Relaxed point defects in Zr3TaN2 (Cmcm)

Each is one defect in a periodic cell, named by the atoms that it adds and removes. Nearby atoms may have rearranged, and its site needn't be the most stable one. Unless it was free, the lattice is the bulk crystal's, which may come from another functional.

One Ta vacancy (N16Ta7Zr24), relaxed in r2SCAN:
47
Lattice="0 7.3991 -6.4914 0 7.3991 6.4914 7.6694 0 6.4914" pbc="T T T"
N 0 7.398 -6.481
Ta 0 5.911 -4.869
Zr 0 8.91 -4.869
N 0 7.398 -3.256
Zr 2.268 7.421 -3.249
Zr 0 5.905 -1.66
Ta 0 8.935 -1.685
N 0 11.085 -1.673
N 0 3.685 -1.572
N 3.835 7.315 -1.623
N 0 7.442 -0.083
Zr 2.226 7.382 -0.006
Zr 5.401 7.421 0.003
Zr 1.57 11.072 -0.011
N 3.816 11.093 -0.003
Zr 1.581 3.71 0.054
Ta 3.861 2.213 1.623
N 0 3.755 1.623
Zr 3.919 5.217 1.623
N 3.81 7.458 1.623
Zr 0 8.865 1.623
Ta 3.808 9.612 1.623
N 0 11.168 1.623
Zr 3.75 12.616 1.623
Zr 1.581 3.71 3.192
N 3.854 3.694 3.249
Zr 5.401 7.421 3.242
N 3.816 11.093 3.249
Zr 6.088 11.109 3.192
Zr 6.1 3.673 3.256
N 0 7.442 3.329
Zr 2.226 7.382 3.252
Zr 1.57 11.072 3.256
Zr 3.835 2.156 4.869
Ta 3.835 5.174 4.869
Zr 0 5.905 4.906
N 3.835 7.315 4.869
Ta 0 8.935 4.931
Zr 3.835 9.555 4.869
Ta 3.835 12.573 4.869
Zr 6.088 3.71 6.545
Zr 2.268 7.421 6.495
Zr 5.444 7.382 6.485
N 3.854 11.093 6.488
Zr 6.1 11.072 6.481
N 3.859 7.458 8.114
Zr 5.444 7.382 9.743

One N vacancy (N15Ta8Zr24), relaxed in r2SCAN:
47
Lattice="0 7.3991 -6.4914 0 7.3991 6.4914 7.6694 0 6.4914" pbc="T T T"
Zr 0 8.945 -4.785
Ta 0 5.883 -4.732
N 0 7.4 -3.179
Zr 2.244 7.395 -3.248
N 0 3.623 -1.613
Zr 0 5.844 -1.6
N 3.87 7.312 -1.621
Ta 0 8.885 -1.609
N 0 11.018 -1.608
Zr 1.58 3.678 0
N 3.835 3.7 0
N 0 7.399 0
Zr 2.27 7.399 0
Zr 5.506 7.399 0
Zr 1.58 11.12 0
Ta 3.826 2.222 1.61
N 0 3.78 1.608
Zr 3.825 5.245 1.617
Ta 0 5.913 1.609
N 3.87 7.486 1.621
Zr 0 8.954 1.6
Ta 3.843 9.621 1.61
N 0 11.175 1.613
Zr 3.845 12.644 1.617
Zr 1.583 3.7 3.246
N 3.829 3.7 3.246
Zr 6.076 3.7 3.246
N 0 7.398 3.179
Zr 2.244 7.403 3.248
Zr 5.425 7.395 3.243
Zr 1.593 11.099 3.246
N 3.84 11.099 3.246
Zr 6.086 11.099 3.246
Ta 0 8.915 4.732
Zr 0 5.853 4.785
Zr 3.825 2.154 4.874
Ta 3.826 5.177 4.881
N 3.799 7.312 4.87
Zr 3.845 9.554 4.874
Ta 3.843 12.577 4.881
N 3.835 3.7 6.491
Zr 6.09 3.678 6.492
Zr 2.164 7.399 6.491
Zr 5.399 7.399 6.491
Zr 6.09 11.12 6.491
N 3.799 7.486 8.112
Zr 5.425 7.403 9.74
